Relaxed crystal structures

Zn4Sb2O9 (P-3c1), relaxed in HSE06:
{"group": "P-3c1", "cell": {"a": 5.209, "c": 14.011}, "sites": [["Sb", "4c", 0, 0, 0.3559], ["Zn", "4d", "1/3", "2/3", 0.0215], ["Zn", "4d", "1/3", "2/3", 0.3107], ["O", "6f", 0.2822, 0, 0.25], ["O", "12g", 0.3476, 0.3209, 0.0861]]}
